Relaxed crystal structures

Cs2FeO4 (Pnma), relaxed in r2SCAN:
{"group": "Pnma", "cell": {"a": 8.428, "b": 6.274, "c": 11.113}, "sites": [["Cs", "4c", 0.0151, 0.25, 0.1939], ["Cs", "4c", 0.3337, 0.25, 0.9089], ["Fe", "4c", 0.2625, 0.25, 0.5811], ["O", "4c", 0.2038, 0.25, 0.44], ["O", "4c", 0.4562, 0.25, 0.5889], ["O", "8d", 0.1918, 0.0363, 0.6473]]}

Tl2Ir2O7 (Fd-3m), relaxed in r2SCAN:
{"group": "Fd-3m", "origin": 2, "cell": {"a": 10.224}, "sites": [["Tl", "16c", 0, 0, 0], ["Ir", "16d", 0.5, 0.5, 0.5], ["O", "8a", 0.125, 0.125, 0.125], ["O", "48f", 0.4221, 0.125, 0.125]]}
